Relaxed point defects in SrLiSb (Pnma)

Each is one defect in a periodic cell, named by the atoms that it adds and removes. Nearby atoms may have rearranged, and its site needn't be the most stable one. Unless it was free, the lattice is the bulk crystal's, which may come from another functional.

Li in place of one Sb atom (Li17Sb15Sr16, charge -4), loosely relaxed in r2SCAN:
48
Lattice="-8.065 0 8.4839 -8.065 0 -8.4839 -8.065 -9.6591 0" pbc="T T T"
Li -14.861 -8.455 -7.925
Sr -12.175 -6.12 -6.686
Sr -8.065 -1.106 -5.985
Li -13.896 -8.446 -5.051
Sb -13.885 -3.604 -5.038
Li -10.854 -3.635 -4.865
Li -13.367 -5.994 -3.604
Li -13.395 -1.21 -3.614
Li -5.383 -1.234 -3.576
Sb -10.248 -6.008 -3.438
Sb -10.358 -1.223 -3.42
Sr -16.018 -8.463 -2.586
Sr -16.061 -3.671 -2.533
Sr -8.012 -3.581 -2.513
Sr -12.14 -8.452 -1.879
Sr -12.069 -3.601 -1.719
Sr -20.164 -8.455 -1.642
Sb -6.268 -6.003 -0.862
Sb -14.343 -1.232 -0.854
Sb -14.323 -6.006 -0.752
Sb -6.257 -1.256 -0.75
Li -17.398 -6.065 -0.642
Li -9.333 -6.032 -0.646
Li -9.334 -1.192 -0.63
Li -14.867 -8.453 0.587
Li -6.781 -3.664 0.642
Sb -9.938 -8.451 0.714
Li -14.872 -3.594 0.654
Sb -17.85 -8.457 0.808
Sb -17.955 -3.626 0.803
Sb -9.865 -3.619 0.808
Sr -4.074 -1.196 1.75
Sr -12.132 -6.043 1.762
Sr -12.211 -1.11 1.827
Sr -8.027 -6.128 2.504
Sr -16.122 -6.033 2.472
Sr -8.043 -1.227 2.465
Sb -13.888 -8.452 3.436
Sb -13.898 -3.648 3.436
Li -18.816 -8.441 3.637
Li -10.757 -8.445 3.629
Li -10.811 -3.619 3.602
Li -13.384 -6.034 4.869
Sb -10.238 -1.228 5.016
Sb -10.356 -6.025 5.075
Sr -16.097 -8.474 5.968
Sr -12.073 -3.623 6.723
Li -9.38 -1.221 7.823

Li in place of one Sb atom (Li17Sb15Sr16, charge +1, atomic moments summing to 0.2 μB), loosely relaxed in r2SCAN:
48
Lattice="-8.065 0 8.4839 -8.065 0 -8.4839 -8.065 -9.6591 0" pbc="T T T"
Li -14.948 -8.514 -7.949
Sr -12.084 -5.931 -6.719
Sr -8.089 -1.279 -6.006
Sb -13.896 -3.612 -5.055
Li -13.716 -8.456 -5.021
Li -10.817 -3.599 -4.857
Li -5.279 -1.324 -3.565
Li -13.369 -1.2 -3.609
Sb -10.339 -6.063 -3.47
Li -13.405 -5.949 -3.533
Sb -10.279 -1.2 -3.431
Sr -16.109 -3.63 -2.488
Sr -8.035 -3.633 -2.475
Sr -16.139 -8.421 -2.428
Sr -12.066 -3.608 -1.765
Sr -20.157 -8.461 -1.735
Sr -12.027 -8.426 -1.686
Sb -14.326 -6.034 -0.764
Sb -14.349 -1.229 -0.828
Sb -6.259 -1.184 -0.827
Sb -6.264 -6.06 -0.741
Li -9.33 -6.061 -0.631
Li -17.416 -6.03 -0.622
Li -9.318 -1.218 -0.637
Li -14.847 -3.631 0.622
Li -6.77 -3.608 0.631
Li -14.826 -8.445 0.66
Sb -17.969 -8.453 0.816
Sb -9.82 -8.456 0.843
Sb -17.927 -3.611 0.789
Sb -9.852 -3.633 0.788
Sr -12.118 -1.318 1.705
Sr -12.133 -6.039 1.793
Sr -4.073 -1.196 1.768
Sr -16.114 -6.023 2.483
Sr -8.1 -5.976 2.476
Sr -8.066 -1.216 2.485
Sb -13.899 -8.456 3.445
Sb -13.901 -3.635 3.473
Li -18.603 -8.459 3.576
Li -10.819 -8.458 3.632
Li -10.828 -3.639 3.627
Li -13.365 -6.063 4.894
Sb -10.366 -1.172 5.01
Sb -10.296 -6.038 5.051
Sr -16.079 -8.456 5.978
Sr -12.076 -3.649 6.731
Li -9.334 -1.202 7.836

Li in place of one Sb atom (Li17Sb15Sr16, charge -1, atomic moments summing to 0.3 μB), loosely relaxed in r2SCAN:
48
Lattice="-8.065 0 8.4839 -8.065 0 -8.4839 -8.065 -9.6591 0" pbc="T T T"
Li -14.892 -8.45 -7.918
Sr -12.118 -6.041 -6.7
Sr -8.11 -1.19 -6.006
Li -13.879 -8.439 -5.035
Sb -13.899 -3.593 -5.038
Li -10.824 -3.622 -4.881
Li -13.416 -5.969 -3.578
Li -13.377 -1.193 -3.615
Li -5.319 -1.248 -3.591
Sb -10.293 -6.041 -3.462
Sb -10.307 -1.209 -3.438
Sr -16.075 -8.458 -2.541
Sr -16.122 -3.645 -2.493
Sr -8.053 -3.607 -2.492
Sr -12.067 -8.448 -1.795
Sr -12.049 -3.605 -1.756
Sr -20.121 -8.449 -1.726
Sb -14.326 -6.022 -0.762
Sb -6.266 -6.026 -0.824
Sb -14.34 -1.221 -0.834
Sb -6.261 -1.224 -0.769
Li -9.347 -6.04 -0.651
Li -17.414 -6.068 -0.638
Li -9.332 -1.195 -0.639
Li -14.864 -8.442 0.627
Li -14.859 -3.617 0.64
Li -6.788 -3.622 0.639
Sb -17.93 -8.452 0.812
Sb -9.884 -8.449 0.763
Sb -17.946 -3.626 0.794
Sb -9.873 -3.621 0.79
Sr -12.108 -6.046 1.765
Sr -12.121 -1.215 1.764
Sr -4.045 -1.2 1.756
Sr -16.161 -6.024 2.477
Sr -8.108 -6.041 2.476
Sr -8.096 -1.218 2.477
Sb -13.903 -8.45 3.441
Sb -13.904 -3.646 3.447
Li -18.728 -8.477 3.598
Li -10.769 -8.458 3.61
Li -10.825 -3.635 3.605
Li -13.376 -6.039 4.87
Sb -10.323 -6.033 5.046
Sb -10.29 -1.22 5.028
Sr -16.115 -8.462 5.991
Sr -12.055 -3.635 6.732
Li -9.362 -1.222 7.834

Li in place of one Sb atom (Li17Sb15Sr16, charge -3, atomic moments summing to 0.2 μB), relaxed in r2SCAN:
48
Lattice="-8.065 0 8.4839 -8.065 0 -8.4839 -8.065 -9.6591 0" pbc="T T T"
Li -14.842 -8.45 -7.94
Sr -12.18 -6.123 -6.691
Sr -8.068 -1.128 -5.99
Li -13.913 -8.448 -5.057
Sb -13.889 -3.59 -5.044
Li -10.83 -3.633 -4.877
Li -13.4 -5.993 -3.596
Li -13.381 -1.203 -3.618
Li -5.38 -1.236 -3.572
Sb -10.265 -6.024 -3.448
Sb -10.342 -1.211 -3.424
Sr -16.006 -8.462 -2.562
Sr -16.086 -3.676 -2.523
Sr -8.031 -3.571 -2.526
Sr -12.095 -8.453 -1.845
Sr -12.063 -3.602 -1.757
Sr -20.146 -8.455 -1.635
Sb -6.279 -6 -0.871
Sb -14.345 -1.242 -0.872
Sb -14.317 -6.015 -0.746
Sb -6.254 -1.241 -0.741
Li -17.398 -6.069 -0.639
Li -9.337 -6.027 -0.639
Li -9.354 -1.198 -0.636
Li -14.86 -8.44 0.623
Li -6.788 -3.655 0.634
Li -14.876 -3.601 0.64
Sb -9.925 -8.446 0.744
Sb -17.863 -8.455 0.812
Sb -17.946 -3.627 0.798
Sb -9.881 -3.613 0.801
Sr -12.108 -6.042 1.77
Sr -4.051 -1.209 1.761
Sr -12.192 -1.109 1.803
Sr -8.047 -6.103 2.51
Sr -16.138 -6.016 2.471
Sr -8.07 -1.232 2.456
Sb -13.899 -8.452 3.438
Sb -13.898 -3.65 3.428
Li -18.788 -8.451 3.622
Li -10.79 -8.452 3.636
Li -10.822 -3.618 3.598
Li -13.373 -6.038 4.864
Sb -10.257 -1.224 5.027
Sb -10.343 -6.039 5.065
Sr -16.104 -8.468 5.979
Sr -12.064 -3.637 6.732
Li -9.361 -1.224 7.835

Sr in place of one Sb atom (Li16Sb15Sr17, charge +1, atomic moments summing to 0.5 μB), relaxed in r2SCAN:
48
Lattice="-8.065 0 8.4839 -8.065 0 -8.4839 -8.065 -9.6591 0" pbc="T T T"
Li -14.765 -8.46 -7.862
Sr -12.132 -5.724 -6.906
Sr -8.077 -1.155 -6.001
Sr -12.476 -8.449 -5.032
Sb -13.943 -3.599 -5.03
Li -10.831 -3.588 -4.878
Li -13.485 -1.178 -3.608
Sb -10.417 -6.134 -3.532
Li -13.597 -5.871 -3.463
Li -5.532 -1.357 -3.459
Sb -10.342 -1.198 -3.452
Sr -16.041 -8.453 -2.574
Sr -16.197 -3.603 -2.495
Sr -8.128 -3.649 -2.482
Sr -12.119 -3.63 -1.812
Sr -20.178 -8.451 -1.739
Sr -12.131 -8.451 -1.528
Sb -6.321 -6.019 -0.836
Sb -14.392 -1.232 -0.849
Li -17.445 -6.069 -0.675
Sb -14.415 -6.017 -0.724
Li -9.384 -1.192 -0.676
Sb -6.348 -1.232 -0.729
Li -9.409 -6.069 -0.627
Li -6.825 -3.66 0.606
Li -14.918 -3.58 0.593
Li -15.02 -8.439 0.672
Sb -9.894 -3.699 0.74
Sb -17.96 -3.54 0.74
Sb -18.112 -8.451 0.844
Sb -9.884 -8.451 0.843
Sr -12.143 -1.531 1.572
Sr -12.178 -6.062 1.822
Sr -4.113 -1.181 1.81
Sr -16.181 -5.881 2.405
Sr -8.116 -1.357 2.397
Sr -8.073 -6.083 2.476
Li -17.533 -8.454 3.511
Sb -14.145 -8.453 3.455
Sb -13.942 -3.641 3.473
Li -10.771 -8.455 3.632
Li -10.834 -3.662 3.607
Li -13.481 -6.068 4.886
Sb -10.42 -1.109 4.949
Sb -10.341 -6.05 5.034
Sr -16.127 -8.458 6.175
Sr -12.119 -3.615 6.673
Li -9.41 -1.191 7.851

Sr in place of one Sb atom (Li16Sb15Sr17, charge +3), loosely relaxed in r2SCAN:
48
Lattice="-8.065 0 8.4839 -8.065 0 -8.4839 -8.065 -9.6591 0" pbc="T T T"
Li -14.91 -8.463 -7.853
Sr -12.091 -5.664 -6.95
Sr -8.14 -1.24 -5.977
Sb -13.936 -3.651 -5.055
Sr -12.253 -8.457 -5.044
Li -10.841 -3.592 -4.865
Li -13.488 -1.192 -3.586
Sb -10.418 -6.15 -3.525
Li -13.532 -5.884 -3.454
Li -5.464 -1.36 -3.448
Sb -10.358 -1.204 -3.439
Sr -16.166 -8.45 -2.473
Sr -16.179 -3.607 -2.486
Sr -8.108 -3.649 -2.464
Sr -12.119 -3.638 -1.812
Sr -20.203 -8.456 -1.746
Sr -12.092 -8.449 -1.433
Sb -14.4 -6.041 -0.762
Sb -6.321 -6.048 -0.766
Sb -14.39 -1.209 -0.781
Sb -6.341 -1.194 -0.775
Li -17.445 -6.039 -0.664
Li -9.381 -1.215 -0.668
Li -9.388 -6.083 -0.622
Li -6.808 -3.651 0.593
Li -14.915 -3.585 0.572
Li -15.007 -8.442 0.691
Sb -9.875 -3.717 0.728
Sb -17.935 -3.529 0.729
Sb -18.112 -8.459 0.841
Sb -9.845 -8.458 0.9
Sr -12.111 -1.585 1.546
Sr -12.2 -6.067 1.843
Sr -4.123 -1.174 1.821
Sr -16.157 -5.85 2.411
Sr -8.103 -1.384 2.394
Sr -8.134 -6.013 2.482
Li -17.319 -8.455 3.484
Sb -14.176 -8.46 3.465
Sb -13.932 -3.593 3.498
Li -10.836 -3.66 3.627
Li -10.787 -8.454 3.651
Li -13.484 -6.076 4.915
Sb -10.35 -6.049 5.047
Sb -10.414 -1.1 4.956
Sr -16.12 -8.458 6.186
Sr -12.115 -3.611 6.673
Li -9.379 -1.184 7.862

Sr in place of one Sb atom (Li16Sb15Sr17, charge -1, atomic moments summing to 0.5 μB), relaxed in r2SCAN:
48
Lattice="-8.065 0 8.4839 -8.065 0 -8.4839 -8.065 -9.6591 0" pbc="T T T"
Li -14.762 -8.453 -7.893
Sr -12.122 -5.754 -6.86
Sr -8.048 -1.137 -5.987
Sr -12.761 -8.433 -5.045
Sb -13.93 -3.567 -5
Li -10.821 -3.582 -4.868
Li -13.454 -1.167 -3.594
Sb -10.398 -6.115 -3.526
Li -13.585 -5.848 -3.472
Li -5.503 -1.382 -3.471
Sb -10.33 -1.208 -3.419
Sr -15.935 -8.461 -2.639
Sr -16.164 -3.609 -2.485
Sr -8.101 -3.644 -2.501
Sr -12.107 -3.632 -1.793
Sr -20.159 -8.449 -1.693
Sr -12.131 -8.465 -1.59
Sb -6.316 -6.014 -0.836
Sb -14.377 -1.233 -0.841
Li -17.397 -6.105 -0.666
Sb -14.392 -6.014 -0.698
Sb -6.328 -1.256 -0.712
Li -9.34 -1.171 -0.664
Li -9.391 -6.064 -0.616
Li -15.025 -8.451 0.65
Li -6.842 -3.668 0.629
Li -14.901 -3.591 0.633
Sb -9.892 -8.448 0.814
Sb -9.876 -3.692 0.769
Sb -17.944 -3.547 0.758
Sb -18.063 -8.454 0.86
Sr -12.129 -1.481 1.63
Sr -12.17 -6.084 1.825
Sr -4.114 -1.171 1.811
Sr -16.165 -5.936 2.439
Sr -8.089 -1.316 2.437
Sr -8.037 -6.1 2.508
Li -17.781 -8.456 3.542
Sb -14.081 -8.453 3.468
Sb -13.925 -3.679 3.471
Li -10.646 -8.456 3.647
Li -10.827 -3.674 3.619
Li -13.452 -6.077 4.891
Sb -10.404 -1.131 4.96
Sb -10.339 -6.043 5.075
Sr -16.11 -8.467 6.136
Sr -12.116 -3.622 6.704
Li -9.421 -1.189 7.86

Sr in place of one Sb atom (Li16Sb15Sr17, charge -3), loosely relaxed in r2SCAN:
48
Lattice="-8.065 0 8.4839 -8.065 0 -8.4839 -8.065 -9.6591 0" pbc="T T T"
Li -14.769 -8.457 -7.909
Sr -12.184 -5.785 -6.83
Sr -8.023 -1.084 -6.005
Sr -12.612 -8.424 -5.087
Sb -13.944 -3.573 -4.972
Li -10.836 -3.575 -4.87
Li -13.494 -1.17 -3.591
Sb -10.389 -6.097 -3.528
Li -13.545 -5.829 -3.457
Li -5.559 -1.396 -3.482
Sb -10.323 -1.202 -3.441
Sr -15.92 -8.45 -2.702
Sr -8.11 -3.65 -2.508
Sr -16.171 -3.604 -2.485
Sr -12.107 -3.598 -1.776
Sr -12.194 -8.479 -1.659
Sr -20.194 -8.44 -1.711
Sb -6.311 -6.001 -0.861
Sb -14.383 -1.236 -0.852
Li -17.46 -6.093 -0.681
Sb -14.41 -6.026 -0.69
Sb -6.355 -1.252 -0.713
Li -9.381 -1.161 -0.674
Li -9.418 -6.062 -0.628
Li -15.026 -8.471 0.62
Li -6.829 -3.678 0.623
Li -14.901 -3.595 0.63
Sb -9.922 -8.455 0.757
Sb -9.896 -3.694 0.761
Sb -17.982 -3.535 0.753
Sb -18.084 -8.447 0.855
Sr -12.172 -1.443 1.686
Sr -12.191 -6.096 1.83
Sr -4.151 -1.164 1.808
Sr -16.19 -5.94 2.417
Sr -8.098 -1.335 2.437
Sr -8.001 -6.135 2.492
Sb -13.946 -3.696 3.444
Li -17.704 -8.454 3.549
Sb -14.095 -8.459 3.466
Li -10.609 -8.444 3.616
Li -10.798 -3.67 3.606
Li -13.488 -6.08 4.883
Sb -10.386 -1.133 4.943
Sb -10.345 -6.035 5.064
Sr -16.135 -8.464 6.136
Sr -12.143 -3.616 6.694
Li -9.458 -1.172 7.843

Sr in place of one Sb atom (Li16Sb15Sr17, charge +2, atomic moments summing to 0.3 μB), relaxed in r2SCAN:
48
Lattice="-8.065 0 8.4839 -8.065 0 -8.4839 -8.065 -9.6591 0" pbc="T T T"
Li -14.854 -8.52 -7.839
Sr -12.094 -5.668 -6.9
Sr -8.094 -1.233 -5.994
Sr -12.377 -8.449 -5.024
Sb -13.934 -3.613 -5.041
Li -10.819 -3.581 -4.858
Li -13.487 -1.18 -3.596
Sb -10.399 -6.138 -3.521
Li -13.573 -5.883 -3.457
Li -5.471 -1.386 -3.512
Sb -10.331 -1.192 -3.442
Sr -16.093 -8.416 -2.531
Sr -8.12 -3.661 -2.464
Sr -16.188 -3.604 -2.482
Sr -12.109 -3.636 -1.808
Sr -20.179 -8.462 -1.742
Sr -12.091 -8.417 -1.475
Sb -6.307 -6.056 -0.753
Sb -14.392 -1.233 -0.831
Sb -6.332 -1.192 -0.794
Li -17.448 -6.055 -0.66
Sb -14.405 -6.022 -0.721
Li -9.373 -1.192 -0.673
Li -9.389 -6.077 -0.606
Li -14.906 -3.592 0.589
Li -6.818 -3.644 0.6
Li -15.022 -8.441 0.68
Sb -9.877 -3.708 0.743
Sb -17.941 -3.531 0.737
Sb -18.121 -8.451 0.85
Sb -9.849 -8.456 0.889
Sr -12.142 -1.568 1.559
Sr -12.182 -6.062 1.843
Sr -4.111 -1.171 1.822
Sr -16.167 -5.869 2.413
Sr -8.122 -1.369 2.407
Sr -8.1 -6.033 2.492
Sb -14.173 -8.463 3.463
Li -17.408 -8.448 3.5
Sb -13.939 -3.657 3.498
Li -10.761 -8.455 3.643
Li -10.83 -3.658 3.623
Li -13.485 -6.096 4.913
Sb -10.342 -6.052 5.046
Sb -10.424 -1.102 4.964
Sr -16.121 -8.458 6.188
Sr -12.111 -3.617 6.674
Li -9.391 -1.187 7.856

Sr in place of one Sb atom (Li16Sb15Sr17, charge -2, atomic moments summing to 0.2 μB), relaxed in r2SCAN:
48
Lattice="-8.065 0 8.4839 -8.065 0 -8.4839 -8.065 -9.6591 0" pbc="T T T"
Li -14.711 -8.462 -7.919
Sr -12.152 -5.775 -6.86
Sr -8.045 -1.085 -6.014
Sr -12.684 -8.43 -5.047
Sb -13.952 -3.554 -4.998
Li -10.828 -3.577 -4.877
Li -13.49 -1.161 -3.597
Sb -10.402 -6.106 -3.535
Li -13.554 -5.84 -3.485
Li -5.531 -1.386 -3.47
Sb -10.345 -1.208 -3.436
Sr -15.942 -8.465 -2.653
Sr -16.187 -3.605 -2.49
Sr -8.129 -3.644 -2.516
Sr -12.109 -3.602 -1.79
Sr -20.17 -8.451 -1.671
Sr -12.14 -8.471 -1.612
Sb -6.337 -6 -0.862
Sb -14.383 -1.246 -0.869
Li -17.433 -6.099 -0.686
Sb -14.404 -6.006 -0.71
Sb -6.342 -1.265 -0.72
Li -9.386 -1.174 -0.68
Li -9.423 -6.048 -0.611
Li -15.03 -8.449 0.63
Li -6.85 -3.679 0.615
Li -14.91 -3.586 0.624
Sb -17.963 -3.546 0.746
Sb -18.054 -8.453 0.85
Sb -9.917 -8.445 0.788
Sb -9.911 -3.682 0.763
Sr -12.162 -1.443 1.647
Sr -12.168 -6.086 1.821
Sr -4.123 -1.171 1.804
Sr -16.2 -5.923 2.408
Sr -8.12 -1.335 2.413
Sr -8.017 -6.148 2.503
Sb -14.122 -8.453 3.456
Li -17.731 -8.447 3.533
Sb -13.94 -3.683 3.459
Li -10.584 -8.453 3.636
Li -10.818 -3.673 3.604
Li -13.48 -6.079 4.888
Sb -10.384 -1.129 4.956
Sb -10.359 -6.044 5.062
Sr -16.145 -8.461 6.148
Sr -12.123 -3.634 6.705
Li -9.451 -1.19 7.846

One interstitial Li atom (Li33Sb32Sr32, charge +1), relaxed in r2SCAN:
97
Lattice="8.065 -9.6591 8.4839 -8.065 -9.6591 8.4839 8.065 -9.6591 -8.4839" pbc="T T T"
Sr 8.044 -10.86 -6.037
Li 5.385 -13.281 -4.985
Sb 10.288 -13.278 -5.041
Li 5.31 -8.443 -4.897
Sb 5.843 -10.854 -3.496
Sr 8.101 -13.281 -2.503
Sr 4.104 -13.281 -2.017
Sr 4.058 -8.451 -1.779
Sb 9.83 -15.687 -0.785
Sb 1.792 -6.052 -0.793
Li 6.732 -15.684 -0.654
Sb 1.862 -15.597 -0.716
Sb 1.863 -10.962 -0.714
Li 6.729 -10.878 -0.653
Li 0.745 -13.278 0.538
Li 1.285 -18.093 0.647
Li 9.335 -18.117 0.633
Li 9.346 -13.28 0.628
Li 1.285 -8.466 0.648
Li 1.271 -3.621 0.626
Sb 6.273 -18.136 0.78
Sb 14.324 -18.092 0.776
Li 3.13 -13.282 0.802
Sb 6.072 -13.281 0.765
Sb 6.272 -8.425 0.782
Sr 12.071 -20.513 1.744
Sr 3.993 -20.541 1.756
Sr 12.025 -15.705 1.772
Sr 3.993 -6.02 1.757
Sr 4.062 -15.918 1.874
Sr 4.061 -10.644 1.875
Sr -0.02 -6.039 2.448
Sr 8.041 -20.537 2.46
Sr -0.039 -15.716 2.496
Sr 8.023 -15.69 2.464
Sr 8.024 -10.869 2.464
Sr -0.039 -10.842 2.498
Sb 10.313 -22.939 3.42
Sb 2.21 -13.281 3.409
Sb 10.248 -13.28 3.446
Sb 2.215 -18.144 3.475
Sb 10.269 -18.115 3.458
Sb 2.214 -8.417 3.477
Li 5.296 -22.939 3.598
Li 5.375 -18.187 3.648
Li -2.793 -13.281 3.611
Li 5.246 -13.281 3.568
Li -2.755 -8.46 3.587
Li 5.374 -8.375 3.648
Li 2.726 -20.54 4.881
Li 10.805 -20.506 4.854
Li 2.731 -15.702 4.897
Li 10.791 -15.694 4.885
Li 2.731 -10.86 4.898
Li 2.726 -6.02 4.88
Sb 5.848 -20.549 5.046
Sb -2.242 -15.696 5.029
Sb 5.823 -15.711 5.019
Sb -2.247 -10.867 5.029
Sb 5.82 -10.852 5.019
Sb -2.221 -6.05 4.988
Sr 8.105 -22.94 5.924
Sr 0.013 -18.112 6.009
Sr 8.092 -18.14 6.034
Sr 0.013 -13.281 5.986
Sr 8.072 -13.281 6.002
Sr 0.013 -8.452 6.01
Sr 4.023 -22.939 6.711
Sr 4.045 -18.127 6.718
Sr -4.011 -13.281 6.72
Sr 4.061 -13.281 6.717
Sr -4.007 -8.451 6.705
Sr 4.044 -8.434 6.718
Sb 1.764 -20.531 7.699
Sb 1.803 -15.694 7.677
Sb 1.802 -10.868 7.68
Sb -6.272 -10.85 7.69
Li -1.278 -15.682 7.833
Li 6.776 -15.708 7.826
Li -1.279 -10.88 7.833
Li 6.775 -10.854 7.825
Li 6.748 -25.318 7.855
Li 6.75 -20.561 7.856
Li 1.269 -18.102 9.116
Li 1.281 -13.281 9.099
Sb 6.269 -13.28 9.241
Sb 6.135 -22.939 9.297
Sb 6.261 -18.128 9.26
Sb -1.807 -13.281 9.271
Sr 4.007 -15.708 10.227
Sr 3.959 -20.514 10.256
Sr -0.024 -15.682 10.944
Sb 2.203 -18.104 11.941
Li 2.74 -15.714 13.336
Li 2.725 -20.526 13.369
Sb -2.218 -15.67 13.529
Sr 0.026 -18.082 14.517

Sb in place of one Li atom (Li31Sb33Sr32, charge +2), relaxed in r2SCAN:
96
Lattice="8.065 -9.6591 8.4839 -8.065 -9.6591 8.4839 8.065 -9.6591 -8.4839" pbc="T T T"
Sr 8 -10.968 -5.898
Sb 10.3 -13.28 -5.036
Li 5.31 -13.297 -4.875
Li 5.284 -8.45 -4.834
Sb 5.829 -10.862 -3.436
Sr 8.104 -13.296 -2.455
Sr 4.108 -13.233 -1.783
Sr 4.059 -8.45 -1.743
Sb 1.818 -15.628 -0.868
Sb 9.885 -15.697 -0.786
Sb 1.801 -10.876 -0.8
Sb 1.801 -6.022 -0.8
Li 6.784 -15.699 -0.637
Li 6.792 -10.873 -0.629
Li 9.377 -18.108 0.633
Li 9.351 -13.282 0.638
Li 1.281 -8.448 0.64
Sb 1.216 -18.108 0.668
Li 1.256 -13.243 0.654
Li 1.255 -3.654 0.653
Sb 6.239 -18.108 0.789
Sb 14.284 -18.109 0.799
Sb 6.265 -13.285 0.793
Sb 6.273 -8.45 0.791
Sr 12.051 -20.569 1.786
Sr 4.044 -20.548 1.792
Sr 4.044 -15.668 1.794
Sr 12.052 -15.647 1.787
Sr 4.008 -10.865 1.754
Sr 4.008 -6.033 1.754
Sr 8.046 -20.516 2.464
Sr 8.047 -15.701 2.465
Sr 8.052 -10.873 2.455
Sr -0.023 -10.849 2.492
Sr -0.022 -6.049 2.492
Sr -0.064 -15.587 2.585
Sb 10.325 -18.108 3.437
Sb 2.235 -13.276 3.448
Sb 10.302 -22.949 3.461
Sb 10.302 -13.268 3.461
Sb 2.247 -8.45 3.452
Li 5.316 -22.951 3.605
Sb 2.286 -18.107 3.575
Li 5.367 -18.109 3.608
Li -2.754 -13.259 3.608
Li 5.317 -13.265 3.606
Li -2.731 -8.449 3.582
Li 5.295 -8.449 3.572
Li 2.774 -20.568 4.924
Li 10.813 -20.516 4.884
Li 10.812 -15.701 4.884
Li 2.774 -15.649 4.925
Li 2.753 -10.871 4.872
Li 2.753 -6.028 4.871
Sb 5.822 -20.517 5.023
Sb -2.235 -15.696 5.046
Sb 5.824 -15.7 5.024
Sb -2.226 -10.864 5.038
Sb 5.847 -10.863 5.028
Sb -2.226 -6.033 5.038
Sr 8.063 -22.884 5.961
Sr 8.102 -18.109 6
Sr 0.038 -13.262 6.029
Sr 8.063 -13.333 5.962
Sr 0.044 -8.45 6.008
Sr 0.002 -18.109 6.062
Sr 4.069 -22.95 6.729
Sr -3.958 -13.326 6.699
Sr 4.069 -13.268 6.729
Sr -3.953 -8.45 6.674
Sr 4.035 -8.45 6.662
Sr 4.089 -18.109 6.767
Sb -6.247 -10.929 7.613
Sb 1.809 -20.53 7.69
Sb 1.809 -15.688 7.69
Sb 1.82 -10.861 7.699
Li 6.744 -25.321 7.813
Li -1.281 -10.859 7.846
Li 6.744 -10.896 7.812
Li 6.803 -20.517 7.853
Li -1.273 -15.687 7.854
Li 6.803 -15.701 7.852
Li 1.293 -18.108 9.126
Li 1.286 -13.276 9.122
Sb 6.281 -22.943 9.277
Sb 6.286 -18.109 9.28
Sb -1.8 -13.275 9.275
Sb 6.282 -13.273 9.277
Sr 4.023 -20.523 10.225
Sr 4.023 -15.692 10.225
Sr -0.014 -15.685 10.938
Sb 2.265 -18.108 11.911
Li 2.824 -20.52 13.295
Li 2.823 -15.697 13.295
Sb -2.217 -15.694 13.511
Sr -0.005 -18.108 14.319

One Sb vacancy (Li32Sb31Sr32, charge +3), relaxed in r2SCAN:
95
Lattice="8.065 -9.6591 8.4839 -8.065 -9.6591 8.4839 8.065 -9.6591 -8.4839" pbc="T T T"
Sr 7.933 -11.033 -6.071
Sb 10.298 -13.236 -5.045
Li 5.289 -13.299 -4.861
Li 5.332 -8.453 -4.857
Sb 5.859 -10.86 -3.455
Sr 8.093 -13.282 -2.475
Sr 4.06 -13.278 -1.777
Sr 4.025 -8.453 -1.771
Sb 9.857 -15.706 -0.77
Sb 1.791 -10.872 -0.799
Sb 1.789 -6.035 -0.799
Sb 1.784 -15.712 -0.726
Li 6.8 -15.702 -0.645
Li 6.759 -10.908 -0.617
Li 1.021 -18.112 0.36
Li 9.35 -13.266 0.631
Li 1.29 -13.245 0.62
Li 1.289 -3.66 0.62
Li 9.352 -18.111 0.656
Li 1.288 -8.453 0.66
Sb 6.202 -18.112 0.829
Sb 6.283 -13.266 0.79
Sb 6.266 -8.453 0.782
Sb 14.386 -18.111 0.876
Sr 4.107 -20.659 1.705
Sr 4.108 -15.565 1.706
Sr 12.047 -20.524 1.803
Sr 12.047 -15.699 1.803
Sr 4.002 -10.858 1.75
Sr 4.002 -6.047 1.75
Sr -0.13 -15.531 2.413
Sr 8.066 -20.556 2.472
Sr 8.066 -15.667 2.473
Sr -0.032 -10.858 2.503
Sr 8.035 -10.863 2.49
Sr -0.032 -6.047 2.502
Sb 2.233 -13.33 3.438
Sb 10.287 -22.957 3.466
Sb 10.274 -18.113 3.465
Sb 10.287 -13.266 3.466
Sb 2.245 -8.453 3.461
Li 5.31 -22.972 3.632
Li 5.716 -18.112 3.575
Li -2.776 -13.265 3.623
Li 5.31 -13.251 3.632
Li -2.756 -8.452 3.635
Li 5.272 -8.452 3.609
Li 10.793 -20.528 4.888
Li 10.792 -15.697 4.888
Li 2.755 -10.863 4.894
Li 2.755 -6.043 4.894
Li 2.885 -20.763 5.04
Sb 5.745 -20.483 4.999
Sb -2.207 -15.706 5.027
Sb 5.743 -15.742 5.001
Li 2.883 -15.462 5.042
Sb 5.828 -10.864 5.047
Sb -2.236 -10.867 5.052
Sb -2.235 -6.039 5.051
Sr 8.08 -22.939 6.014
Sr 8.125 -18.113 6.048
Sr 0.028 -13.283 6.008
Sr 8.079 -13.285 6.014
Sr 0.025 -8.453 6
Sr -0.124 -18.112 6.222
Sr -4.006 -13.288 6.706
Sr -4.021 -8.453 6.747
Sr 4.08 -23.024 6.792
Sr 4.081 -13.201 6.792
Sr 4.065 -8.453 6.753
Sr 4.138 -18.112 6.865
Sb 1.823 -20.494 7.642
Sb 1.822 -15.729 7.644
Sb 1.792 -10.858 7.713
Li 6.789 -25.374 7.828
Sb -6.283 -10.854 7.757
Li -1.265 -10.863 7.839
Li 6.788 -10.85 7.828
Li 6.792 -20.514 7.868
Li -1.308 -15.657 7.866
Li 6.791 -15.71 7.868
Li 1.285 -13.298 9.114
Li 1.329 -18.111 9.165
Sb 6.25 -22.918 9.275
Sb 6.3 -18.112 9.317
Sb -1.783 -13.299 9.274
Sb 6.249 -13.306 9.275
Sr 4.011 -20.519 10.275
Sr 4.011 -15.703 10.275
Sr -0.03 -15.7 10.973
Sb 2.24 -18.111 11.932
Li 2.767 -20.515 13.376
Li 2.767 -15.708 13.375
Sb -2.236 -15.7 13.53
Sr 0.003 -18.112 14.378
